Relaxed structures from a DFT study of the ligand transfer F* + TiCl4 → Cl* + TiFCl3, which hands Cl to a top Zn atom (originally bonded to 5 F) on ZnF2(110)

They can include metastable forms and reference structures, such as a clean host or a free molecule. Learned potentials proposed many of the starting structures, and made any amorphous part.

A slab (Cl4F96TiZn48), relaxed in r2SCAN+rVV10 with the first 40 atoms held:
149
Lattice="13.2354 0 0 6.6177 12.4841 0 0 0 27.5" pbc="T T F"
F 0.038 0 6
F 6.654 0 6
F 6.655 3.121 6
F 13.273 3.121 6
F 6.655 6.242 6
F 13.272 6.242 6
F 6.656 9.364 6
F 13.272 9.363 6
F 4.474 1.561 6.997
F 11.092 1.561 6.997
F 4.474 4.682 6.997
F 11.091 4.682 6.997
F 4.474 7.803 6.997
F 11.091 7.803 6.997
F 11.091 10.924 6.997
F 17.709 10.924 6.997
Zn 6.56 1.561 7.133
Zn 13.178 1.561 7.133
Zn 6.56 4.682 7.133
Zn 13.178 4.682 7.133
Zn 6.56 7.803 7.133
Zn 13.178 7.803 7.133
Zn 6.56 10.924 7.133
Zn 13.178 10.924 7.133
F 2.024 1.561 7.246
F 8.642 1.561 7.245
F 8.642 4.682 7.246
F 15.259 4.682 7.246
F 8.642 7.803 7.246
F 15.259 7.803 7.245
F 8.642 10.924 7.246
F 15.259 10.924 7.246
Zn 3.267 0 7.311
Zn 9.885 0 7.311
Zn 3.267 3.121 7.311
Zn 9.884 3.121 7.311
Zn 9.884 6.242 7.311
Zn 16.502 6.242 7.311
Zn 9.884 9.363 7.311
Zn 16.502 9.363 7.311
F 6.478 0.02 8.547
F 6.472 6.22 8.548
F 6.482 9.358 8.547
F 13.099 0.003 8.553
F 6.477 3.127 8.559
F 13.094 3.122 8.558
F 13.097 6.24 8.558
F 13.098 9.364 8.552
F 3.382 0.014 9.265
F 9.951 0.034 9.265
F 3.404 3.125 9.271
F 9.922 3.152 9.299
F 3.394 6.229 9.271
F 9.928 6.207 9.292
F 9.965 9.338 9.263
F 16.594 9.359 9.261
F 1.317 1.567 10.473
Zn 6.591 3.104 10.537
F 14.553 4.681 10.472
Zn 6.584 6.268 10.509
F 7.905 7.815 10.505
F 14.546 7.797 10.48
Zn 6.591 9.385 10.545
F 7.927 10.937 10.475
Zn 9.91 10.928 10.537
F 14.538 10.9 10.467
Zn 16.528 10.92 10.534
Zn 13.215 12.453 10.521
Zn 13.214 0.012 10.56
Zn 3.292 1.564 10.568
F 7.896 1.563 10.568
Zn 9.912 1.586 10.606
F 11.903 1.563 10.622
Zn 13.208 3.126 10.562
Zn 3.292 4.681 10.57
F 7.88 4.671 10.633
F 11.899 4.683 10.641
Zn 13.208 6.235 10.565
F 5.266 7.824 10.571
Zn 9.907 7.784 10.594
F 11.902 7.795 10.616
Zn 16.52 7.8 10.566
Zn 13.206 9.347 10.564
F 11.894 10.909 10.569
F 18.513 10.939 10.588
F 5.288 1.558 10.66
F 5.292 4.66 10.699
Zn 9.905 4.692 10.705
F 9.904 9.405 11.83
F 16.481 12.442 11.821
F 3.279 0.012 11.871
F 3.261 3.122 11.878
F 9.911 3.092 11.93
F 16.501 6.239 11.877
F 9.89 6.295 11.92
F 16.502 9.355 11.865
F 6.479 6.376 12.51
F 6.585 9.433 12.545
F 13.197 12.338 12.518
F 0.084 0.006 12.558
F 13.346 3.122 12.554
F 13.35 6.25 12.56
F 13.27 9.342 12.575
F 6.521 3.023 12.675
Zn 6.584 4.739 13.642
F 8.571 4.702 13.62
Zn 3.31 0.016 13.83
Zn 6.614 1.394 13.816
F 8.583 1.464 13.762
Zn 3.28 3.132 13.832
F 11.151 4.757 13.816
Zn 16.507 6.248 13.839
F 8.635 7.905 13.786
Zn 9.942 9.391 13.788
Zn 16.57 9.353 13.824
Zn 16.523 12.467 13.785
F 11.153 1.484 13.857
Zn 6.63 7.884 13.937
Zn 13.206 1.564 13.984
Zn 9.919 3.129 13.967
F 4.586 4.688 13.975
Zn 13.18 4.688 13.987
Zn 9.846 6.26 14.003
F 11.141 7.848 13.984
Zn 13.212 7.787 14
F 8.706 10.937 14.045
Zn 13.245 10.866 14.04
F 17.777 10.909 13.978
Zn 6.625 10.951 14.011
F 11.167 10.962 14.008
F 2.108 1.558 14.076
F 4.59 1.616 14.056
F 15.34 4.685 14.102
F 4.569 7.757 14.054
F 15.331 7.826 14.055
F 15.313 10.903 14.057
F 6.923 6.161 15.003
F 6.59 0.016 15.122
F 13.224 0.017 15.14
F 13.181 3.123 15.106
F 13.233 6.237 15.133
F 6.592 9.368 15.141
F 13.212 9.331 15.172
F 6.686 3.745 15.582
Cl 9.495 3.155 16.152
Cl 9.395 6.408 16.394
Ti 7.58 4.956 16.692
Cl 5.854 6.082 17.537
Cl 7.994 4.128 18.679

A slab (Cl4F96TiZn48), relaxed in r2SCAN+rVV10 with the first 40 atoms held:
149
Lattice="13.2354 0 0 6.6177 12.4841 0 0 0 27.5" pbc="T T F"
F 0.038 0 6
F 6.654 0 6
F 6.655 3.121 6
F 13.273 3.121 6
F 6.655 6.242 6
F 13.272 6.242 6
F 6.656 9.364 6
F 13.272 9.363 6
F 4.474 1.561 6.997
F 11.092 1.561 6.997
F 4.474 4.682 6.997
F 11.091 4.682 6.997
F 4.474 7.803 6.997
F 11.091 7.803 6.997
F 11.091 10.924 6.997
F 17.709 10.924 6.997
Zn 6.56 1.561 7.133
Zn 13.178 1.561 7.133
Zn 6.56 4.682 7.133
Zn 13.178 4.682 7.133
Zn 6.56 7.803 7.133
Zn 13.178 7.803 7.133
Zn 6.56 10.924 7.133
Zn 13.178 10.924 7.133
F 2.024 1.561 7.246
F 8.642 1.561 7.245
F 8.642 4.682 7.246
F 15.259 4.682 7.246
F 8.642 7.803 7.246
F 15.259 7.803 7.245
F 8.642 10.924 7.246
F 15.259 10.924 7.246
Zn 3.267 0 7.311
Zn 9.885 0 7.311
Zn 3.267 3.121 7.311
Zn 9.884 3.121 7.311
Zn 9.884 6.242 7.311
Zn 16.502 6.242 7.311
Zn 9.884 9.363 7.311
Zn 16.502 9.363 7.311
F 13.097 6.25 8.532
F 13.097 9.356 8.532
F 6.463 0.001 8.555
F 13.084 0.008 8.556
F 6.467 3.114 8.556
F 13.081 3.121 8.555
F 6.466 6.245 8.558
F 6.466 9.361 8.557
F 9.996 0.016 9.269
F 3.378 3.106 9.268
F 9.997 3.126 9.269
F 3.335 6.257 9.273
F 10.01 6.284 9.287
F 10.01 9.321 9.287
F 16.57 9.348 9.273
F 9.997 12.48 9.269
F 14.55 4.66 10.428
F 14.55 10.946 10.428
F 1.31 1.552 10.468
F 7.927 1.569 10.468
F 7.914 4.683 10.456
Zn 13.214 6.204 10.484
F 7.928 7.803 10.526
Zn 13.214 9.402 10.484
F 7.914 10.923 10.456
Zn 6.603 0.021 10.555
Zn 3.296 1.554 10.574
Zn 9.913 1.567 10.574
Zn 6.602 3.128 10.564
Zn 13.221 3.101 10.555
Zn 3.3 4.674 10.552
F 5.275 4.669 10.616
Zn 9.904 4.698 10.554
F 11.909 4.661 10.629
Zn 6.6 6.245 10.559
F 5.272 7.803 10.623
F 11.948 7.803 10.649
F 14.524 7.803 10.582
Zn 16.528 7.803 10.596
Zn 6.6 9.361 10.559
Zn 9.904 10.907 10.554
F 11.909 10.944 10.629
Zn 16.536 10.932 10.552
F 18.511 10.937 10.616
Zn 19.838 12.477 10.564
F 5.281 1.57 10.668
F 11.899 1.552 10.668
Zn 9.924 7.803 10.729
F 3.235 -0.001 11.864
F 3.206 3.126 11.877
F 9.852 3.123 11.864
F 9.839 6.154 11.901
F 16.508 6.212 11.868
F 16.508 9.393 11.868
F 9.839 9.452 11.901
F 16.442 12.48 11.878
F 13.4 6.05 12.504
F 13.4 9.555 12.504
F 6.726 0.038 12.568
F 6.717 3.131 12.574
F 13.344 3.084 12.568
F 6.563 6.21 12.555
F 6.563 9.396 12.555
F 6.717 12.474 12.573
F 11.308 7.803 13.243
Zn 13.265 7.803 13.418
F 8.642 7.803 13.643
F 15.258 7.803 13.72
Zn 9.933 0.011 13.832
Zn 3.315 3.11 13.832
Zn 9.946 3.161 13.815
Zn 3.319 6.239 13.835
Zn 16.553 9.367 13.835
Zn 9.947 12.445 13.815
F 4.565 1.528 13.936
F 11.183 1.594 13.935
Zn 6.645 1.571 14.012
Zn 13.263 1.55 14.011
Zn 13.257 4.638 13.97
F 4.531 4.656 13.985
Zn 6.663 4.689 14
F 11.235 4.72 13.974
Zn 9.992 6.335 13.954
Zn 6.633 7.803 13.956
Zn 9.992 9.271 13.954
Zn 6.663 10.917 14
F 11.236 10.886 13.974
F 17.766 10.949 13.985
Zn 13.257 10.968 13.969
F 2.113 1.559 14.105
F 8.731 1.563 14.105
F 8.762 4.704 14.11
F 15.299 4.719 14.149
F 4.494 7.803 14.079
F 8.762 10.902 14.11
F 15.299 10.887 14.148
F 13.109 6.522 15.046
F 13.11 9.083 15.046
F 6.585 3.127 15.138
F 6.627 6.258 15.114
F 6.628 9.348 15.114
F 19.819 12.478 15.138
F 13.223 3.141 15.151
F 13.222 12.465 15.151
Cl 10.417 7.803 15.9
Ti 13.039 7.803 16.622
Cl 15.277 7.802 16.763
Cl 12.552 6.111 17.926
Cl 12.553 9.495 17.926

A slab (Cl4F96TiZn48), relaxed in r2SCAN+rVV10 with the first 40 atoms held:
149
Lattice="13.2354 0 0 6.6177 12.4841 0 0 0 27.5" pbc="T T F"
F 0.038 0 6
F 6.654 0 6
F 6.655 3.121 6
F 13.273 3.121 6
F 6.655 6.242 6
F 13.272 6.242 6
F 6.656 9.364 6
F 13.272 9.363 6
F 4.474 1.561 6.997
F 11.092 1.561 6.997
F 4.474 4.682 6.997
F 11.091 4.682 6.997
F 4.474 7.803 6.997
F 11.091 7.803 6.997
F 11.091 10.924 6.997
F 17.709 10.924 6.997
Zn 6.56 1.561 7.133
Zn 13.178 1.561 7.133
Zn 6.56 4.682 7.133
Zn 13.178 4.682 7.133
Zn 6.56 7.803 7.133
Zn 13.178 7.803 7.133
Zn 6.56 10.924 7.133
Zn 13.178 10.924 7.133
F 2.024 1.561 7.246
F 8.642 1.561 7.245
F 8.642 4.682 7.246
F 15.259 4.682 7.246
F 8.642 7.803 7.246
F 15.259 7.803 7.245
F 8.642 10.924 7.246
F 15.259 10.924 7.246
Zn 3.267 0 7.311
Zn 9.885 0 7.311
Zn 3.267 3.121 7.311
Zn 9.884 3.121 7.311
Zn 9.884 6.242 7.311
Zn 16.502 6.242 7.311
Zn 9.884 9.363 7.311
Zn 16.502 9.363 7.311
F 13.079 3.137 8.54
F 13.079 6.228 8.541
F 6.459 0 8.555
F 13.076 0.008 8.551
F 6.461 3.124 8.56
F 6.461 6.24 8.56
F 6.459 9.364 8.556
F 13.076 9.355 8.552
F 3.4 0.002 9.262
F 10.022 0.026 9.263
F 3.359 3.132 9.27
F 10.037 3.157 9.293
F 3.359 6.232 9.27
F 10.037 6.207 9.293
F 10.023 9.338 9.263
F 16.634 9.362 9.262
F 1.321 1.551 10.416
F 7.931 1.57 10.447
F 7.931 7.794 10.447
F 14.556 7.812 10.42
F 7.934 10.918 10.409
F 14.552 10.93 10.409
Zn 13.223 3.09 10.494
F 7.938 4.682 10.489
F 14.533 4.683 10.541
Zn 13.222 6.274 10.495
Zn 13.232 9.385 10.548
Zn 9.922 10.923 10.538
Zn 16.539 10.925 10.538
Zn 6.614 12.464 10.548
Zn 6.618 0.009 10.559
Zn 3.309 1.56 10.559
Zn 9.919 1.585 10.593
Zn 6.614 3.126 10.563
Zn 3.304 4.682 10.577
F 5.282 4.682 10.648
Zn 6.613 6.238 10.563
Zn 9.919 7.779 10.593
Zn 16.544 7.804 10.559
Zn 6.618 9.356 10.559
F 11.922 1.546 10.663
F 5.287 1.559 10.65
Zn 9.927 4.682 10.694
F 5.287 7.805 10.65
F 11.922 7.817 10.664
F 11.909 10.932 10.666
F 18.526 10.916 10.666
F 11.957 4.682 10.754
F 9.806 9.395 11.825
F 16.423 12.454 11.825
F 3.201 0.008 11.859
F 3.242 3.111 11.868
F 9.844 3.086 11.926
F 9.844 6.277 11.926
F 16.477 6.253 11.867
F 16.435 9.357 11.859
F 13.45 2.975 12.52
F 13.446 6.388 12.527
F 13.436 9.424 12.548
F 6.816 12.425 12.547
F 6.741 0.002 12.56
F 6.666 3.115 12.562
F 6.664 6.248 12.562
F 6.74 9.363 12.56
Zn 13.317 4.68 13.49
F 11.315 4.682 13.575
F 11.284 1.481 13.678
F 11.285 7.884 13.677
Zn 3.323 0.016 13.814
Zn 3.356 3.125 13.829
Zn 3.361 6.24 13.826
Zn 16.556 9.349 13.814
Zn 9.973 9.387 13.776
Zn 16.592 12.461 13.777
F 4.557 1.549 13.94
Zn 13.268 1.501 13.932
F 8.757 4.679 13.937
F 15.296 4.683 13.899
F 4.558 7.817 13.938
Zn 13.268 7.862 13.932
F 11.209 10.938 13.883
F 17.826 10.909 13.882
F 8.763 1.491 14.046
Zn 6.689 1.558 13.988
Zn 10.013 3.107 13.976
F 4.548 4.681 14.033
Zn 6.71 4.681 13.995
Zn 10.011 6.256 13.973
Zn 6.689 7.806 13.988
F 8.761 7.874 14.04
Zn 6.667 10.911 14.006
Zn 13.285 10.936 14.006
F 15.368 10.893 14.136
F 8.751 10.956 14.134
F 2.079 1.614 14.15
F 15.315 7.748 14.151
F 6.579 0.002 15.134
F 13.198 0.025 15.135
F 6.626 3.115 15.118
F 13.054 3.361 15.077
F 13.065 5.991 15.097
F 6.625 6.248 15.117
F 13.201 9.338 15.135
F 6.579 9.361 15.134
Cl 10.565 3.05 16.245
Cl 10.559 6.312 16.235
Ti 12.362 4.677 16.46
Cl 14.547 4.64 17.082
Cl 11.852 4.702 18.602

A slab (Cl4F96TiZn48), relaxed in r2SCAN+rVV10 with the first 40 atoms held:
149
Lattice="13.2354 0 0 6.6177 12.4841 0 0 0 27.5" pbc="T T F"
F 0.038 0 6
F 6.654 0 6
F 6.655 3.121 6
F 13.273 3.121 6
F 6.655 6.242 6
F 13.272 6.242 6
F 6.656 9.364 6
F 13.272 9.363 6
F 4.474 1.561 6.997
F 11.092 1.561 6.997
F 4.474 4.682 6.997
F 11.091 4.682 6.997
F 4.474 7.803 6.997
F 11.091 7.803 6.997
F 11.091 10.924 6.997
F 17.709 10.924 6.997
Zn 6.56 1.561 7.133
Zn 13.178 1.561 7.133
Zn 6.56 4.682 7.133
Zn 13.178 4.682 7.133
Zn 6.56 7.803 7.133
Zn 13.178 7.803 7.133
Zn 6.56 10.924 7.133
Zn 13.178 10.924 7.133
F 2.024 1.561 7.246
F 8.642 1.561 7.245
F 8.642 4.682 7.246
F 15.259 4.682 7.246
F 8.642 7.803 7.246
F 15.259 7.803 7.245
F 8.642 10.924 7.246
F 15.259 10.924 7.246
Zn 3.267 0 7.311
Zn 9.885 0 7.311
Zn 3.267 3.121 7.311
Zn 9.884 3.121 7.311
Zn 9.884 6.242 7.311
Zn 16.502 6.242 7.311
Zn 9.884 9.363 7.311
Zn 16.502 9.363 7.311
F 6.472 6.26 8.545
F 6.473 9.346 8.545
F 6.482 0.001 8.555
F 6.484 3.132 8.553
F 13.1 3.122 8.555
F 13.095 6.244 8.559
F 13.096 9.362 8.559
F 19.719 12.475 8.553
F 3.359 3.127 9.264
F 9.966 3.147 9.264
F 3.396 6.256 9.272
F 9.926 6.277 9.295
F 9.926 9.329 9.295
F 16.631 9.35 9.272
F 9.966 12.459 9.264
F 16.595 12.479 9.264
F 7.922 1.547 10.49
F 1.304 1.574 10.49
Zn 3.292 1.565 10.538
Zn 9.91 1.557 10.538
F 7.909 4.672 10.516
F 14.545 4.686 10.479
Zn 6.589 6.212 10.502
F 14.552 7.803 10.478
Zn 6.59 9.394 10.502
F 7.909 10.935 10.515
F 14.545 10.92 10.479
Zn 13.209 0.022 10.552
F 5.276 1.552 10.588
F 11.894 1.571 10.588
Zn 6.592 3.099 10.552
Zn 13.208 3.132 10.563
Zn 3.284 4.685 10.563
F 5.271 4.668 10.591
Zn 9.911 4.704 10.597
F 11.902 4.689 10.621
Zn 13.21 6.248 10.566
F 7.88 7.803 10.634
F 11.9 7.803 10.644
Zn 16.529 7.803 10.581
Zn 13.21 9.357 10.566
Zn 9.912 10.903 10.596
F 11.902 10.917 10.621
Zn 16.519 10.92 10.563
F 18.506 10.938 10.59
Zn 13.207 12.474 10.563
F 5.297 7.803 10.707
Zn 9.907 7.803 10.7
F 3.277 0.039 11.827
F 9.893 3.083 11.827
F 3.274 3.134 11.87
F 9.908 6.204 11.927
F 16.483 6.236 11.879
F 9.907 9.403 11.926
F 16.482 9.37 11.879
F 16.51 12.472 11.869
F 6.519 6.094 12.539
F 6.52 9.512 12.539
F 13.189 0.07 12.557
F 6.573 3.051 12.556
F 13.284 3.13 12.568
F 13.34 6.242 12.565
F 13.34 9.364 12.564
F 13.283 12.477 12.568
Zn 6.572 7.803 13.505
F 8.569 7.803 13.622
Zn 3.306 0.029 13.784
Zn 3.322 3.14 13.827
Zn 9.921 3.093 13.785
F 8.61 4.588 13.764
Zn 16.515 6.248 13.842
Zn 16.511 9.358 13.842
F 8.61 11.019 13.764
Zn 16.562 12.465 13.826
Zn 6.629 4.617 13.944
F 11.14 4.618 13.948
F 4.59 7.804 13.851
F 11.134 7.803 13.861
Zn 6.63 10.987 13.948
F 11.14 10.986 13.947
Zn 6.626 1.548 14.023
F 8.7 1.544 14.044
F 11.163 1.526 14.005
F 2.081 1.576 14.043
F 4.545 1.598 14.006
Zn 13.243 1.573 14.021
Zn 13.211 4.68 13.995
Zn 9.879 6.229 13.982
Zn 13.181 7.803 13.994
Zn 9.878 9.377 13.981
Zn 13.211 10.926 13.995
F 4.581 4.743 14.071
F 15.336 4.67 14.069
F 15.346 7.802 14.142
F 15.335 10.938 14.068
F 17.816 10.861 14.071
F 13.222 3.125 15.147
F 13.188 6.239 15.12
F 6.83 6.487 15.109
F 6.831 9.125 15.108
F 13.191 9.367 15.12
F 13.217 12.48 15.149
F 6.609 3.147 15.156
F 6.605 12.459 15.156
Cl 9.355 9.426 16.25
Cl 9.354 6.181 16.25
Ti 7.537 7.804 16.464
Cl 5.346 7.805 17.09
Cl 8.039 7.803 18.608

A slab (ClF95Zn48), relaxed in r2SCAN+rVV10 with the first 40 atoms held:
144
Lattice="13.2354 0 0 6.6177 12.4841 0 0 0 27.5" pbc="T T F"
F 0.038 0 6
F 6.654 0 6
F 6.655 3.121 6
F 13.273 3.121 6
F 6.655 6.242 6
F 13.272 6.242 6
F 6.656 9.364 6
F 13.272 9.363 6
F 4.474 1.561 6.997
F 11.092 1.561 6.997
F 4.474 4.682 6.997
F 11.091 4.682 6.997
F 4.474 7.803 6.997
F 11.091 7.803 6.997
F 11.091 10.924 6.997
F 17.709 10.924 6.997
Zn 6.56 1.561 7.133
Zn 13.178 1.561 7.133
Zn 6.56 4.682 7.133
Zn 13.178 4.682 7.133
Zn 6.56 7.803 7.133
Zn 13.178 7.803 7.133
Zn 6.56 10.924 7.133
Zn 13.178 10.924 7.133
F 2.024 1.561 7.246
F 8.642 1.561 7.245
F 8.642 4.682 7.246
F 15.259 4.682 7.246
F 8.642 7.803 7.246
F 15.259 7.803 7.245
F 8.642 10.924 7.246
F 15.259 10.924 7.246
Zn 3.267 0 7.311
Zn 9.885 0 7.311
Zn 3.267 3.121 7.311
Zn 9.884 3.121 7.311
Zn 9.884 6.242 7.311
Zn 16.502 6.242 7.311
Zn 9.884 9.363 7.311
Zn 16.502 9.363 7.311
F 6.448 0.002 8.558
F 6.454 3.124 8.559
F 13.066 3.12 8.558
F 6.461 6.244 8.564
F 13.076 6.239 8.553
F 6.461 9.362 8.564
F 13.076 9.367 8.553
F 19.689 12.482 8.559
F 10.05 -0.001 9.261
F 3.433 3.123 9.261
F 10.037 3.13 9.262
F 3.431 6.242 9.263
F 10.033 6.25 9.275
F 10.033 9.355 9.275
F 16.666 9.364 9.262
F 10.037 12.476 9.262
F 1.324 1.561 10.412
F 7.941 1.56 10.412
F 7.941 4.681 10.43
F 14.57 4.669 10.396
F 7.958 7.803 10.43
F 14.574 7.803 10.402
F 7.941 10.925 10.43
F 14.57 10.937 10.396
Zn 3.311 1.561 10.545
Zn 9.929 1.56 10.545
Zn 13.259 6.238 10.543
Zn 13.259 9.368 10.543
Zn 0.005 0.001 10.556
Zn 6.621 0 10.555
Zn 6.622 3.121 10.556
Zn 13.239 3.121 10.556
Zn 3.321 4.681 10.556
Zn 9.93 4.689 10.564
Zn 6.64 6.247 10.565
Zn 9.95 7.803 10.601
Zn 16.559 7.803 10.553
Zn 6.64 9.359 10.566
Zn 9.93 10.917 10.564
Zn 16.557 10.924 10.556
F 5.3 1.562 10.691
F 11.918 1.56 10.691
F 5.309 4.693 10.707
F 11.92 4.69 10.7
F 5.311 7.803 10.706
F 11.938 7.803 10.667
F 11.92 10.916 10.7
F 18.545 10.913 10.707
F 3.196 0.011 11.835
F 9.812 0 11.845
F 3.194 3.121 11.845
F 9.813 3.11 11.835
F 16.429 6.242 11.844
F 16.429 9.363 11.844
F 9.777 6.229 11.883
F 9.777 9.377 11.883
F 13.513 6.205 12.529
F 13.514 9.401 12.529
F 0.182 0.003 12.556
F 6.814 0.008 12.553
F 6.8 3.118 12.556
F 13.431 3.114 12.553
F 6.836 6.281 12.579
F 6.836 9.324 12.579
F 11.325 7.803 13.437
Zn 3.319 0.024 13.787
Zn 3.36 3.128 13.797
Zn 9.936 3.097 13.787
F 11.243 4.616 13.794
F 4.6 4.676 13.798
Zn 3.345 6.235 13.794
Zn 10.124 6.214 13.827
F 4.564 7.803 13.803
Zn 10.124 9.392 13.827
Zn 16.58 9.37 13.794
F 17.835 10.93 13.798
F 11.244 10.99 13.794
Zn 16.596 12.477 13.796
F 4.594 1.561 13.856
F 11.212 1.561 13.856
Zn 13.313 7.803 13.906
Zn 6.671 1.558 13.987
Zn 13.289 1.564 13.987
Zn 6.697 4.68 13.974
Zn 13.317 4.672 13.971
Zn 6.609 7.803 14
Zn 6.697 10.926 13.974
Zn 13.317 10.934 13.971
F 8.758 1.533 14.137
F 2.141 1.589 14.137
F 8.778 4.661 14.114
F 8.778 10.945 14.114
F 15.392 4.692 14.184
F 15.371 7.803 14.164
F 15.392 10.914 14.184
Cl 8.991 7.803 15.03
F 6.572 3.124 15.113
F 13.204 3.125 15.121
F 6.428 6.227 15.106
F 13.045 6.258 15.051
F 13.045 9.348 15.052
F 6.428 9.379 15.106
F 13.204 12.48 15.121
F 19.807 12.482 15.113
